Relaxed structures from a DFT study of these cases:
- the reaction C4H9S* → C4H9* + S* at a full inhibitor layer of butanethiol (bound by BuSH → C4H9S* + ½ H2; 5.6 per nm²) on bare TiN(100)
- the reaction C4H9S* → C4H8 + SH* at a full inhibitor layer of butanethiol (bound by BuSH → C4H9S* + ½ H2; 5.6 per nm²) on bare TiN(100)

They can include metastable forms and reference structures, such as a clean host or a free molecule. Learned potentials proposed many of the starting structures, and made any amorphous part.

A slab (C36H82N80S10Ti80), relaxed in r2SCAN+rVV10 with the first 80 atoms held:
288
Lattice="13.3585 0 0 0 13.3585 0 0 0 30" pbc="T T F"
N 0 0 6
N 6.679 0 6
Ti 4.676 0.668 6
Ti 11.355 0.668 6
N 2.672 1.336 6
N 9.351 1.336 6
Ti 0.668 2.004 6
Ti 7.347 2.004 6
N 5.343 2.672 6
N 12.023 2.672 6
Ti 3.34 3.34 6
Ti 10.019 3.34 6
N 1.336 4.008 6
N 8.015 4.008 6
Ti 6.011 4.676 6
Ti 12.691 4.676 6
N 4.008 5.343 6
N 10.687 5.343 6
Ti 2.004 6.011 6
Ti 8.683 6.011 6
N 0 6.679 6
N 6.679 6.679 6
Ti 4.676 7.347 6
Ti 11.355 7.347 6
N 2.672 8.015 6
N 9.351 8.015 6
Ti 0.668 8.683 6
Ti 7.347 8.683 6
N 5.343 9.351 6
N 12.023 9.351 6
Ti 3.34 10.019 6
Ti 10.019 10.019 6
N 1.336 10.687 6
N 8.015 10.687 6
Ti 6.011 11.355 6
Ti 12.691 11.355 6
N 4.008 12.023 6
N 10.687 12.023 6
Ti 2.004 12.691 6
Ti 8.683 12.691 6
Ti 0 0 8.112
Ti 6.679 0 8.112
N 4.676 0.668 8.112
N 11.355 0.668 8.112
Ti 2.672 1.336 8.112
Ti 9.351 1.336 8.112
N 0.668 2.004 8.112
N 7.347 2.004 8.112
Ti 5.343 2.672 8.112
Ti 12.023 2.672 8.112
N 3.34 3.34 8.112
N 10.019 3.34 8.112
Ti 1.336 4.008 8.112
Ti 8.015 4.008 8.112
N 6.011 4.676 8.112
N 12.691 4.676 8.112
Ti 4.008 5.343 8.112
Ti 10.687 5.343 8.112
N 2.004 6.011 8.112
N 8.683 6.011 8.112
Ti 0 6.679 8.112
Ti 6.679 6.679 8.112
N 4.676 7.347 8.112
N 11.355 7.347 8.112
Ti 2.672 8.015 8.112
Ti 9.351 8.015 8.112
N 0.668 8.683 8.112
N 7.347 8.683 8.112
Ti 5.343 9.351 8.112
Ti 12.023 9.351 8.112
N 3.34 10.019 8.112
N 10.019 10.019 8.112
Ti 1.336 10.687 8.112
Ti 8.015 10.687 8.112
N 6.011 11.355 8.112
N 12.691 11.355 8.112
Ti 4.008 12.023 8.112
Ti 10.687 12.023 8.112
N 2.004 12.691 8.112
N 8.683 12.691 8.112
Ti 4.669 0.662 10.234
Ti 11.375 0.679 10.226
Ti 0.647 1.998 10.242
Ti 7.362 2.015 10.225
Ti 3.346 3.338 10.226
Ti 10.028 3.314 10.243
Ti 5.997 4.663 10.241
Ti 12.701 4.662 10.229
N 10.686 5.339 10.236
Ti 1.987 6.001 10.238
Ti 8.669 6.023 10.208
Ti 4.688 7.351 10.225
Ti 11.348 7.36 10.219
Ti 0.681 8.685 10.225
Ti 7.329 8.679 10.231
Ti 3.326 10.01 10.236
Ti 10.025 10.025 10.215
Ti 12.676 11.344 10.236
Ti 6.022 11.361 10.223
Ti 2.021 12.698 10.228
Ti 8.675 12.692 10.232
N 6.676 0.01 10.266
N 2.668 1.34 10.266
N 9.36 1.325 10.272
N 5.349 2.662 10.278
N 12.022 2.676 10.255
N 1.338 3.995 10.278
N 8.017 4.015 10.272
N 4 5.349 10.268
N 6.675 6.67 10.267
N 13.35 6.678 10.264
N 2.674 8.001 10.271
N 9.34 8.027 10.259
N 12.028 9.344 10.265
N 5.335 9.359 10.267
N 1.33 10.694 10.266
N 8.018 10.68 10.265
N 4.013 12.012 10.27
N 10.684 12.033 10.266
N 0.009 13.345 10.271
N 11.417 0.682 12.247
N 7.417 2.042 12.249
N 3.39 3.371 12.249
Ti 10.685 5.347 12.217
N 8.732 6.051 12.237
N 10.079 10.048 12.237
N 4.621 0.634 12.299
N 0.625 1.968 12.312
N 5.949 4.642 12.309
N 12.69 4.697 12.35
N 1.927 5.972 12.293
N 11.278 7.325 12.263
N 4.731 7.377 12.257
N 0.721 8.709 12.27
N 7.278 8.654 12.294
N 3.268 9.982 12.288
N 12.617 11.319 12.285
N 6.073 11.385 12.259
N 2.07 12.717 12.268
N 8.615 12.654 12.264
Ti 6.673 0.023 12.386
Ti 2.684 1.347 12.402
Ti 9.374 1.301 12.376
Ti 5.36 2.647 12.391
N 10.012 3.342 12.366
Ti 1.338 3.974 12.355
Ti 8.01 4.036 12.38
Ti 4.001 5.361 12.378
Ti 6.695 6.655 12.379
Ti 13.35 6.682 12.373
Ti 2.679 7.986 12.372
Ti 9.328 8.049 12.368
Ti 12.031 9.311 12.357
Ti 5.334 9.37 12.376
Ti 1.324 10.702 12.376
Ti 8.028 10.668 12.369
Ti 4.025 11.998 12.375
Ti 10.683 12.045 12.384
Ti 0.021 13.333 12.367
Ti 12.018 2.672 12.487
S 6.376 1.396 14.52
S 7.631 5.481 14.523
S 3.596 6.731 14.51
S 12.924 7.949 14.511
S 8.98 9.481 14.492
S 4.915 10.759 14.509
S 0.885 12.042 14.507
S 9.924 13.237 14.535
S 2.526 2.604 14.564
H 11.024 0.583 14.915
S 11.997 2.763 14.886
H 9.599 3.054 14.889
H 10.442 4.59 15.028
H 10.758 6.98 14.969
H 12.034 11.208 15.042
H 1.433 5.856 15.134
H 2.737 9.921 15.142
H 5.493 4.607 15.236
H 6.813 8.709 15.228
H 4.298 0.491 15.351
C 10.431 3.556 15.389
H 0.667 1.4 15.516
C 11.684 7.108 15.545
C 12.972 11.333 15.597
C 6.447 4.813 15.734
C 2.378 6.025 15.663
C 7.774 8.9 15.718
C 3.684 10.086 15.668
C 5.282 0.681 15.788
H 12.077 6.112 15.778
C 1.613 1.779 15.904
H 13.312 10.333 15.88
H 2.76 5.046 15.963
H 4.053 9.107 15.984
H 6.853 3.854 16.069
H 8.14 7.944 16.1
H 5.715 13.072 16.056
H 2.201 0.907 16.204
H 7.219 10.85 16.431
H 5.838 6.708 16.546
H 1.73 7.876 16.535
H 10.921 8.84 16.547
H 3.06 11.956 16.519
H 12.395 13.186 16.528
H 4.674 2.516 16.726
H 0.826 3.593 16.719
H 8.889 1.838 16.841
C 11.407 7.896 16.816
C 7.628 9.919 16.839
C 12.759 12.198 16.829
C 10.2 3.534 16.891
C 6.257 5.763 16.908
C 2.175 6.932 16.866
C 3.493 11.01 16.861
C 5.187 1.589 17.006
C 1.374 2.715 17.076
H 9.415 4.27 17.111
H 10.548 1.436 17.218
H 8.621 10.165 17.233
H 6.2 1.873 17.321
H 7.236 5.997 17.346
H 9.621 6.807 17.321
H 3.153 7.178 17.297
H 12.36 8.158 17.29
H 4.471 11.248 17.292
H 10.806 11.452 17.323
H 0.364 12.364 17.323
C 9.762 2.173 17.414
H 11.101 3.871 17.418
H 2.336 3.074 17.463
H 0.329 6.028 17.507
H 1.62 10.174 17.515
H 4.372 4.951 17.553
H 5.742 9.196 17.578
H 12.982 1.708 17.784
C 10.548 7.127 17.812
C 11.782 11.563 17.812
H 3.462 0.635 17.874
C 1.303 6.292 17.939
C 2.607 10.394 17.938
C 5.354 5.175 17.987
C 6.743 9.408 17.969
H 11.068 6.208 18.103
H 12.124 10.55 18.054
C 4.471 0.926 18.178
C 0.58 2.048 18.193
H 3.027 9.428 18.239
H 5.765 4.215 18.315
H 1.757 5.348 18.255
H 7.135 8.45 18.331
H 4.987 13.352 18.432
H 1.106 1.148 18.532
H 9.693 8.867 18.787
H 6.279 11.363 18.786
H 11.291 0.026 18.883
C 9.431 2.206 18.899
H 4.787 7.068 18.891
H 0.651 8.144 18.874
H 2.026 12.253 18.899
H 8.637 2.93 19.104
H 13.13 3.86 19.07
C 10.228 7.952 19.052
C 6.654 10.394 19.126
C 11.642 12.372 19.094
H 3.869 2.748 19.193
C 5.192 6.097 19.188
C 1.105 7.189 19.154
C 2.46 11.286 19.163
H 9.094 1.231 19.258
C 4.395 1.815 19.412
C 0.331 2.972 19.378
H 10.303 2.497 19.492
H 2.062 7.412 19.633
H 11.145 8.246 19.57
H 7.638 10.564 19.57
H 3.432 11.48 19.623
H 12.603 12.457 19.607
H 6.155 6.28 19.672
H 5.394 2.077 19.77
H 1.271 3.312 19.819
H 9.61 7.394 19.759
H 10.933 11.911 19.784
H 4.52 5.667 19.934
H 0.461 6.716 19.898
H 5.988 10.034 19.913
H 1.816 10.826 19.916
H 3.866 1.318 20.228
H 13.116 2.47 20.16
